Relaxed crystal structures

TlTbSe2 (R-3m), relaxed in r2SCAN+rVV10:
{"group": "R-3m", "cell": {"a": 4.147, "c": 23.076}, "sites": [["Tl", "3a", 0, 0, 0], ["Tb", "3b", 0, 0, 0.5], ["Se", "6c", 0, 0, 0.2356]]}

Tl4Ca3O9 (C2/m), relaxed in r2SCAN+rVV10:
{"group": "C2/m", "cell": {"a": 11.006, "b": 3.293, "c": 12.408, "beta": 101.23}, "sites": [["Tl", "4i", 0.6493, 0, 0.0648], ["Tl", "4i", 0.7352, 0, 0.3702], ["Ca", "4i", 0.9405, 0, 0.2093], ["Ca", "2d", 0, 0.5, 0.5], ["O", "2a", 0, 0, 0], ["O", "4i", 0.5904, 0, 0.2194], ["O", "4i", 0.3055, 0, 0.0996], ["O", "4i", 0.3637, 0, 0.3326], ["O", "4i", 0.1307, 0, 0.4476]]}

LiZrPtTl (F-43m), relaxed in r2SCAN+rVV10:
{"group": "F-43m", "cell": {"a": 6.528}, "sites": [["Zr", "4a", 0, 0, 0], ["Tl", "4b", 0.5, 0.5, 0.5], ["Pt", "4c", 0.25, 0.25, 0.25], ["Li", "4d", 0.75, 0.75, 0.75]]}

LiHfPtTl (F-43m), relaxed in r2SCAN+rVV10:
{"group": "F-43m", "cell": {"a": 6.493}, "sites": [["Hf", "4a", 0, 0, 0], ["Tl", "4b", 0.5, 0.5, 0.5], ["Pt", "4c", 0.25, 0.25, 0.25], ["Li", "4d", 0.75, 0.75, 0.75]]}

LiNbRhTl (F-43m), relaxed in r2SCAN:
{"group": "F-43m", "cell": {"a": 6.357}, "sites": [["Nb", "4a", 0, 0, 0], ["Tl", "4b", 0.5, 0.5, 0.5], ["Rh", "4c", 0.25, 0.25, 0.25], ["Li", "4d", 0.75, 0.75, 0.75]]}

MgZrRhTl (F-43m), relaxed in r2SCAN:
{"group": "F-43m", "cell": {"a": 6.635}, "sites": [["Zr", "4a", 0, 0, 0], ["Tl", "4b", 0.5, 0.5, 0.5], ["Rh", "4c", 0.25, 0.25, 0.25], ["Mg", "4d", 0.75, 0.75, 0.75]]}

LiTiPtTl (F-43m), relaxed in r2SCAN+rVV10:
{"group": "F-43m", "cell": {"a": 6.363}, "sites": [["Ti", "4a", 0, 0, 0], ["Tl", "4b", 0.5, 0.5, 0.5], ["Pt", "4c", 0.25, 0.25, 0.25], ["Li", "4d", 0.75, 0.75, 0.75]]}

Li2Nb2Rh2TlIn (P-4m2), relaxed in r2SCAN+rVV10:
{"group": "P-4m2", "cell": {"a": 4.463, "c": 6.318}, "sites": [["Tl", "1a", 0, 0, 0], ["In", "1c", 0.5, 0.5, 0.5], ["Nb", "1b", 0.5, 0.5, 0], ["Nb", "1d", 0, 0, 0.5], ["Rh", "2g", 0, 0.5, 0.2552], ["Li", "2g", 0, 0.5, 0.7494]]}

Li5Nb5Rh5Tl2In3 (R3m), relaxed in r2SCAN+rVV10:
{"group": "R3m", "cell": {"a": 4.459, "c": 54.679}, "sites": [["Tl", "3a", 0, 0, 0], ["Tl", "3a", 0, 0, 0.1999], ["In", "3a", 0, 0, 0.3998], ["In", "3a", 0, 0, 0.5995], ["In", "3a", 0, 0, 0.7994], ["Rh", "3a", 0, 0, 0.0505], ["Rh", "3a", 0, 0, 0.2503], ["Rh", "3a", 0, 0, 0.4497], ["Rh", "3a", 0, 0, 0.649], ["Rh", "3a", 0, 0, 0.8489], ["Nb", "3a", 0, 0, 0.0998], ["Nb", "3a", 0, 0, 0.2996], ["Nb", "3a", 0, 0, 0.4994], ["Nb", "3a", 0, 0, 0.7], ["Nb", "3a", 0, 0, 0.8999], ["Li", "3a", 0, 0, 0.1499], ["Li", "3a", 0, 0, 0.3496], ["Li", "3a", 0, 0, 0.5494], ["Li", "3a", 0, 0, 0.7498], ["Li", "3a", 0, 0, 0.95]]}

LiNbRhIn (F-43m), relaxed in r2SCAN+rVV10:
{"group": "F-43m", "cell": {"a": 6.292}, "sites": [["Nb", "4a", 0, 0, 0], ["In", "4b", 0.5, 0.5, 0.5], ["Rh", "4c", 0.25, 0.25, 0.25], ["Li", "4d", 0.75, 0.75, 0.75]]}

Li5Nb5Rh5Tl2In3 (C2), relaxed in r2SCAN+rVV10:
{"group": "C2", "cell": {"a": 14.111, "b": 6.31, "c": 9.976, "beta": 135.01}, "sites": [["In", "2a", 0, 0, 0], ["In", "4c", 0.2007, 0.0009, 0.6003], ["Tl", "4c", 0.5995, 0.0013, 0.7992], ["Nb", "2a", 0, 0.5007, 0], ["Nb", "4c", 0.2012, 0.501, 0.601], ["Nb", "4c", 0.5993, 0.5009, 0.7988], ["Rh", "2b", 0, 0.2417, 0.5], ["Rh", "4c", 0.1984, 0.2509, 0.1024], ["Rh", "4c", 0.3974, 0.2552, 0.6986], ["Li", "2b", 0, 0.7511, 0.5], ["Li", "4c", 0.2002, 0.7508, 0.0999], ["Li", "4c", 0.4004, 0.7508, 0.7003]]}

Li2Zr2Rh2TlSb (P-4m2), relaxed in r2SCAN:
{"group": "P-4m2", "cell": {"a": 4.57, "c": 6.457}, "sites": [["Tl", "1a", 0, 0, 0], ["Sb", "1c", 0.5, 0.5, 0.5], ["Zr", "1b", 0.5, 0.5, 0], ["Zr", "1d", 0, 0, 0.5], ["Rh", "2g", 0, 0.5, 0.2664], ["Li", "2g", 0, 0.5, 0.7528]]}

Li2Zr2Rh2TlBi (I-42d), relaxed in r2SCAN:
{"group": "I-42d", "cell": {"a": 6.517, "c": 13.055}, "sites": [["Tl", "4a", 0, 0, 0], ["Bi", "4b", 0, 0, 0.5], ["Zr", "8c", 0, 0, 0.2475], ["Rh", "8d", 0.2583, 0.25, 0.125], ["Li", "8d", 0.7574, 0.25, 0.125]]}

Li2Zr2Rh2TlSb (I-42d), relaxed in r2SCAN+rVV10:
{"group": "I-42d", "cell": {"a": 6.436, "c": 12.888}, "sites": [["Tl", "4a", 0, 0, 0], ["Sb", "4b", 0, 0, 0.5], ["Zr", "8c", 0, 0, 0.2474], ["Rh", "8d", 0.2687, 0.25, 0.125], ["Li", "8d", 0.7495, 0.25, 0.125]]}
